Relaxed crystal structures

RuPtAl2 (Fm-3m), relaxed in r2SCAN:
{"group": "Fm-3m", "cell": {"a": 6.007}, "sites": [["Pt", "4a", 0, 0, 0], ["Ru", "4b", 0.5, 0.5, 0.5], ["Al", "8c", 0.25, 0.25, 0.25]]}
